Relaxed structures from a DFT study of AlCl2 adsorbed on Al/Ni-terminated NiAl(110)

They can include metastable forms and reference structures, such as a clean host or a free molecule. Learned potentials proposed many of the starting structures, and made any amorphous part.

A slab (Al33Cl2Ni32), relaxed in rev-vdW-DF2 with the first 32 atoms held:
67
Lattice="9.9787 0 0 -3.3262 9.408 0 0 0 22.5" pbc="T T F"
Ni 0 0 6
Al 2.495 0 6
Ni 4.989 0 6
Al 7.484 0 6
Al -0.832 2.352 6
Ni 1.663 2.352 6
Al 4.158 2.352 6
Ni 6.652 2.352 6
Ni -1.663 4.704 6
Al 0.832 4.704 6
Ni 3.326 4.704 6
Al 5.821 4.704 6
Al -2.495 7.056 6
Ni 0 7.056 6
Al 2.495 7.056 6
Ni 4.989 7.056 6
Al 0.832 1.176 8.037
Ni 3.326 1.176 8.037
Al 5.821 1.176 8.037
Ni 8.316 1.176 8.037
Ni 0 3.528 8.037
Al 2.495 3.528 8.037
Ni 4.989 3.528 8.037
Al 7.484 3.528 8.037
Al -0.832 5.88 8.037
Ni 1.663 5.88 8.037
Al 4.158 5.88 8.037
Ni 6.653 5.88 8.037
Ni -1.663 8.232 8.037
Al 0.832 8.232 8.037
Ni 3.326 8.232 8.037
Al 5.821 8.232 8.037
Ni 1.665 2.34 10.034
Al -0.827 2.35 10.037
Ni 6.654 2.363 10.033
Ni 3.338 4.706 10.034
Ni 8.311 4.71 10.037
Al -2.491 7.053 10.031
Ni -0.007 7.058 10.037
Al 2.498 7.053 10.037
Ni 1.653 9.403 10.033
Al 7.473 0.008 10.059
Al 4.16 2.35 10.068
Al 0.848 4.692 10.051
Al 5.823 4.707 10.072
Ni 5.012 7.065 10.067
Al -0.833 9.405 10.072
Ni 6.651 9.383 10.067
Ni 3.331 1.171 11.993
Ni 8.317 1.221 11.957
Ni 0.011 3.489 11.964
Ni 4.996 3.525 11.993
Ni 1.703 5.883 11.964
Ni 6.71 5.932 12.017
Ni -1.693 8.16 12.017
Ni 3.284 8.216 11.957
Al -0.752 5.824 12.109
Al 0.846 1.152 12.165
Al 5.822 1.175 12.162
Al 2.504 3.521 12.164
Al 7.484 3.55 12.177
Al 4.185 5.874 12.165
Al 0.811 8.225 12.177
Al 5.734 8.293 12.236
Al -2.469 7.037 14.029
Cl 5.834 8.223 14.864
Cl -1.285 6.195 15.578

A slab (Al33Cl2Ni32), relaxed in rev-vdW-DF2 with the first 32 atoms held:
67
Lattice="9.9787 0 0 -3.3262 9.408 0 0 0 22.5" pbc="T T F"
Ni 0 0 6
Al 2.495 0 6
Ni 4.989 0 6
Al 7.484 0 6
Al -0.832 2.352 6
Ni 1.663 2.352 6
Al 4.158 2.352 6
Ni 6.652 2.352 6
Ni -1.663 4.704 6
Al 0.832 4.704 6
Ni 3.326 4.704 6
Al 5.821 4.704 6
Al -2.495 7.056 6
Ni 0 7.056 6
Al 2.495 7.056 6
Ni 4.989 7.056 6
Al 0.832 1.176 8.037
Ni 3.326 1.176 8.037
Al 5.821 1.176 8.037
Ni 8.316 1.176 8.037
Ni 0 3.528 8.037
Al 2.495 3.528 8.037
Ni 4.989 3.528 8.037
Al 7.484 3.528 8.037
Al -0.832 5.88 8.037
Ni 1.663 5.88 8.037
Al 4.158 5.88 8.037
Ni 6.653 5.88 8.037
Ni -1.663 8.232 8.037
Al 0.832 8.232 8.037
Ni 3.326 8.232 8.037
Al 5.821 8.232 8.037
Ni 4.99 0.011 10.033
Ni 1.675 2.354 10.034
Ni 6.647 2.359 10.037
Al 0.834 4.7 10.037
Al 5.824 4.702 10.031
Ni 8.308 4.707 10.037
Ni -0.01 7.051 10.033
Al 4.162 9.407 10.037
Ni 6.654 9.396 10.034
Al -0.815 2.341 10.051
Al 4.16 2.355 10.073
Ni 3.348 4.713 10.066
Ni 4.989 7.033 10.066
Al 2.483 7.064 10.059
Al 7.482 7.053 10.072
Al -0.829 9.406 10.067
Ni 8.326 1.138 11.964
Ni 3.332 1.172 11.992
Ni 0.04 3.531 11.964
Ni 5.047 3.581 12.018
Ni 6.622 5.809 12.018
Ni 1.621 5.863 11.956
Ni -1.658 8.227 11.992
Ni 3.328 8.278 11.956
Al 7.563 3.472 12.11
Al 0.841 1.169 12.164
Al 5.821 1.198 12.178
Al 2.521 3.521 12.165
Al -0.852 5.873 12.178
Al 4.071 5.941 12.233
Al 0.834 8.231 12.161
Al 5.836 8.21 12.165
Al 5.843 4.69 14.031
Cl 4.166 5.873 14.865
Cl 7.027 3.859 15.586

A slab (Al33Cl2Ni32), relaxed in rev-vdW-DF2 with the first 32 atoms held:
67
Lattice="9.9787 0 0 -3.3262 9.408 0 0 0 22.5" pbc="T T F"
Ni 0 0 6
Al 2.495 0 6
Ni 4.989 0 6
Al 7.484 0 6
Al -0.832 2.352 6
Ni 1.663 2.352 6
Al 4.158 2.352 6
Ni 6.652 2.352 6
Ni -1.663 4.704 6
Al 0.832 4.704 6
Ni 3.326 4.704 6
Al 5.821 4.704 6
Al -2.495 7.056 6
Ni 0 7.056 6
Al 2.495 7.056 6
Ni 4.989 7.056 6
Al 0.832 1.176 8.037
Ni 3.326 1.176 8.037
Al 5.821 1.176 8.037
Ni 8.316 1.176 8.037
Ni 0 3.528 8.037
Al 2.495 3.528 8.037
Ni 4.989 3.528 8.037
Al 7.484 3.528 8.037
Al -0.832 5.88 8.037
Ni 1.663 5.88 8.037
Al 4.158 5.88 8.037
Ni 6.653 5.88 8.037
Ni -1.663 8.232 8.037
Al 0.832 8.232 8.037
Ni 3.326 8.232 8.037
Al 5.821 8.232 8.037
Ni 0.011 0.005 10.033
Ni 1.672 2.35 10.037
Al -0.834 2.356 10.036
Al 4.155 2.354 10.031
Ni 3.331 4.697 10.037
Ni 8.304 4.702 10.034
Ni 4.989 7.045 10.033
Ni -0.002 7.067 10.034
Al 2.491 7.057 10.037
Al 2.497 0.003 10.072
Ni 4.99 0.024 10.066
Ni 6.631 2.343 10.066
Al 0.816 4.715 10.051
Al 5.819 4.701 10.072
Al 7.482 7.058 10.068
Al 4.17 9.4 10.059
Ni 3.357 1.247 12.018
Ni 8.36 1.193 11.955
Ni -0.039 3.525 11.964
Ni 4.933 3.475 12.018
Ni 1.653 5.918 11.964
Ni 6.647 5.883 11.993
Ni -1.668 8.236 11.993
Ni 3.325 8.185 11.956
Al 2.417 3.583 12.11
Al 5.909 1.114 12.232
Al 0.853 1.183 12.177
Al 7.458 3.534 12.165
Al -0.84 5.886 12.164
Al 4.159 5.858 12.177
Al 5.82 8.233 12.161
Al 0.817 8.255 12.165
Al 4.138 2.365 14.031
Cl 5.818 1.188 14.866
Cl 2.955 3.205 15.582

A slab (Al33Cl2Ni32), relaxed in rev-vdW-DF2 with the first 32 atoms held:
67
Lattice="9.9787 0 0 -3.3262 9.408 0 0 0 22.5" pbc="T T F"
Ni 0 0 6
Al 2.495 0 6
Ni 4.989 0 6
Al 7.484 0 6
Al -0.832 2.352 6
Ni 1.663 2.352 6
Al 4.158 2.352 6
Ni 6.652 2.352 6
Ni -1.663 4.704 6
Al 0.832 4.704 6
Ni 3.326 4.704 6
Al 5.821 4.704 6
Al -2.495 7.056 6
Ni 0 7.056 6
Al 2.495 7.056 6
Ni 4.989 7.056 6
Al 0.832 1.176 8.037
Ni 3.326 1.176 8.037
Al 5.821 1.176 8.037
Ni 8.316 1.176 8.037
Ni 0 3.528 8.037
Al 2.495 3.528 8.037
Ni 4.989 3.528 8.037
Al 7.484 3.528 8.037
Al -0.832 5.88 8.037
Ni 1.663 5.88 8.037
Al 4.158 5.88 8.037
Ni 6.653 5.88 8.037
Ni -1.663 8.232 8.037
Al 0.832 8.232 8.037
Ni 3.326 8.232 8.037
Al 5.821 8.232 8.037
Ni 0.001 0.01 10.033
Ni 1.659 2.358 10.037
Ni 6.665 2.353 10.034
Al 0.835 4.701 10.031
Ni 3.32 4.706 10.037
Al 5.825 4.7 10.036
Ni 4.981 7.051 10.032
Al -0.827 9.406 10.037
Ni 1.665 9.396 10.034
Al 4.175 2.34 10.051
Al -0.829 2.354 10.072
Ni -1.64 4.712 10.067
Ni 0 7.032 10.066
Al 2.494 7.052 10.072
Al 7.474 7.063 10.058
Al 4.161 9.406 10.067
Ni 3.338 1.136 11.964
Ni 8.322 1.171 11.992
Ni 5.03 3.53 11.964
Ni 0.059 3.578 12.019
Ni 1.634 5.809 12.016
Ni 6.611 5.862 11.955
Ni 3.332 8.226 11.993
Ni -1.66 8.276 11.956
Al 2.575 3.471 12.108
Al 0.833 1.196 12.177
Al 5.831 1.169 12.164
Al 7.512 3.52 12.164
Al -0.918 5.94 12.234
Al 4.138 5.873 12.177
Al 0.848 8.208 12.165
Al 5.824 8.229 12.162
Al 0.858 4.684 14.03
Cl -0.824 5.858 14.865
Cl 2.051 3.866 15.585

A slab (Al33Cl2Ni32), relaxed in rev-vdW-DF2 with the first 32 atoms held:
67
Lattice="9.9787 0 0 -3.3262 9.408 0 0 0 22.5" pbc="T T F"
Ni 0 0 6
Al 2.495 0 6
Ni 4.989 0 6
Al 7.484 0 6
Al -0.832 2.352 6
Ni 1.663 2.352 6
Al 4.158 2.352 6
Ni 6.652 2.352 6
Ni -1.663 4.704 6
Al 0.832 4.704 6
Ni 3.326 4.704 6
Al 5.821 4.704 6
Al -2.495 7.056 6
Ni 0 7.056 6
Al 2.495 7.056 6
Ni 4.989 7.056 6
Al 0.832 1.176 8.037
Ni 3.326 1.176 8.037
Al 5.821 1.176 8.037
Ni 8.316 1.176 8.037
Ni 0 3.528 8.037
Al 2.495 3.528 8.037
Ni 4.989 3.528 8.037
Al 7.484 3.528 8.037
Al -0.832 5.88 8.037
Ni 1.663 5.88 8.037
Al 4.158 5.88 8.037
Ni 6.653 5.88 8.037
Ni -1.663 8.232 8.037
Al 0.832 8.232 8.037
Ni 3.326 8.232 8.037
Al 5.821 8.232 8.037
Ni 9.97 0.002 10.037
Ni 1.653 2.347 10.033
Ni 3.327 4.715 10.033
Al 5.825 4.703 10.037
Ni 8.317 4.692 10.034
Ni 0.011 7.058 10.034
Ni 4.984 7.063 10.038
Al -0.829 9.404 10.037
Al 4.161 9.406 10.031
Ni 5.011 0.008 10.065
Ni 6.652 2.329 10.066
Al 9.145 2.348 10.073
Al 4.146 2.36 10.058
Al 0.834 4.702 10.068
Al -2.479 7.045 10.051
Al 2.497 7.059 10.072
Ni 8.284 1.103 12.019
Ni 3.283 1.159 11.956
Ni 0.005 3.524 11.993
Ni 4.991 3.574 11.956
Ni 6.663 5.842 11.964
Ni 1.669 5.877 11.993
Ni -1.624 8.235 11.965
Ni 3.382 8.284 12.017
Al 5.899 8.177 12.111
Al 0.81 1.169 12.177
Al 5.734 1.237 12.23
Al 2.496 3.527 12.161
Al 7.499 3.505 12.165
Al -0.822 5.873 12.164
Al 4.157 5.902 12.177
Al 0.858 8.226 12.165
Al 4.172 9.387 14.033
Cl 5.826 1.17 14.867
Cl 5.347 8.536 15.583
